Relaxed crystal structures

Fe3Se4 (C2/m), relaxed in r2SCAN:
{"group": "C2/m", "cell": {"a": 14.852, "b": 3.446, "c": 7.17, "beta": 128.33}, "sites": [["Fe", "4i", 0.227, 0, 0.3106], ["Fe", "2a", 0, 0, 0], ["Se", "4i", 0.1227, 0, 0.4732], ["Se", "4i", 0.3765, 0, 0.0099]]}

Ni2FeS4 (Fd-3m), relaxed in r2SCAN:
{"group": "Fd-3m", "origin": 2, "cell": {"a": 9.639}, "sites": [["Fe", "8a", 0.125, 0.125, 0.125], ["Ni", "16d", 0.5, 0.5, 0.5], ["S", "32e", 0.2592, 0.2592, 0.2592]]}

Mn2FeSe4 (Fd-3m), relaxed in r2SCAN:
{"group": "Fd-3m", "origin": 2, "cell": {"a": 10.597}, "sites": [["Fe", "8a", 0.125, 0.125, 0.125], ["Mn", "16d", 0.5, 0.5, 0.5], ["Se", "32e", 0.2554, 0.2554, 0.2554]]}

Mn2FeSe4 (I-42m), relaxed in r2SCAN:
{"group": "I-42m", "cell": {"a": 5.549, "c": 11.149}, "sites": [["Fe", "2a", 0, 0, 0], ["Mn", "4d", 0, 0.5, 0.25], ["Se", "8i", 0.2538, 0.2538, 0.1174]]}

NiMn2FeSe4 (I-4), relaxed in r2SCAN:
{"group": "I-4", "cell": {"a": 5.59, "c": 11.592}, "sites": [["Mn", "2a", 0, 0, 0], ["Mn", "2c", 0, 0.5, 0.25], ["Ni", "2d", 0, 0.5, 0.75], ["Fe", "2b", 0, 0, 0.5], ["Se", "8g", 0.2673, 0.2462, 0.126]]}

Mn5Fe2Se8 (P-42m), relaxed in r2SCAN:
{"group": "P-42m", "cell": {"a": 5.79, "c": 11.118}, "sites": [["Fe", "1a", 0, 0, 0], ["Fe", "1b", 0.5, 0.5, 0.5], ["Mn", "1d", 0.5, 0.5, 0], ["Mn", "4m", 0, 0.5, 0.2632], ["Se", "4n", 0.24, 0.24, 0.1239], ["Se", "4n", 0.7465, 0.7465, 0.6146]]}

Mn6Fe3Se10 (C222), relaxed in r2SCAN:
{"group": "C222", "cell": {"a": 27.956, "b": 5.798, "c": 5.76}, "sites": [["Fe", "2a", 0, 0, 0], ["Fe", "4f", 0.6985, 0, 0.5], ["Mn", "4f", 0.0947, 0, 0.5], ["Mn", "4e", 0.594, 0, 0], ["Mn", "4e", 0.1993, 0, 0], ["Se", "8l", 0.0455, 0.2464, 0.2478], ["Se", "8l", 0.1502, 0.2595, 0.7431], ["Se", "4k", 0.25, 0.25, 0.263]]}

CsFe2Se3 (Cmcm), relaxed in r2SCAN:
{"group": "Cmcm", "cell": {"a": 9.808, "b": 12.289, "c": 5.779}, "sites": [["Cs", "4c", 0.5, 0.1663, 0.25], ["Fe", "8e", 0.3621, 0.5, 0], ["Se", "4c", 0.5, 0.6177, 0.25], ["Se", "8g", 0.2318, 0.3914, 0.25]]}

Mn6Fe3Se10 (P2), relaxed in r2SCAN:
{"group": "P2", "cell": {"a": 9.205, "b": 5.714, "c": 9.074, "beta": 90.72}, "sites": [["Fe", "1d", 0.5, 0, 0.5], ["Fe", "2e", 0.2964, 0.0063, 0.8983], ["Mn", "2e", 0.0932, 0.0135, 0.2781], ["Mn", "2e", 0.4032, 0.0286, 0.1952], ["Mn", "2e", 0.8014, -0.0145, 0.4056], ["Se", "2e", 0.2129, 0.2622, 0.0863], ["Se", "2e", 0.8854, 0.7533, 0.2008], ["Se", "1c", 0.5, 0.7697, 0], ["Se", "1b", 0, 0.2458, 0.5], ["Se", "2e", 0.3097, 0.7616, 0.39], ["Se", "2e", 0.6059, 0.2495, 0.3095]]}
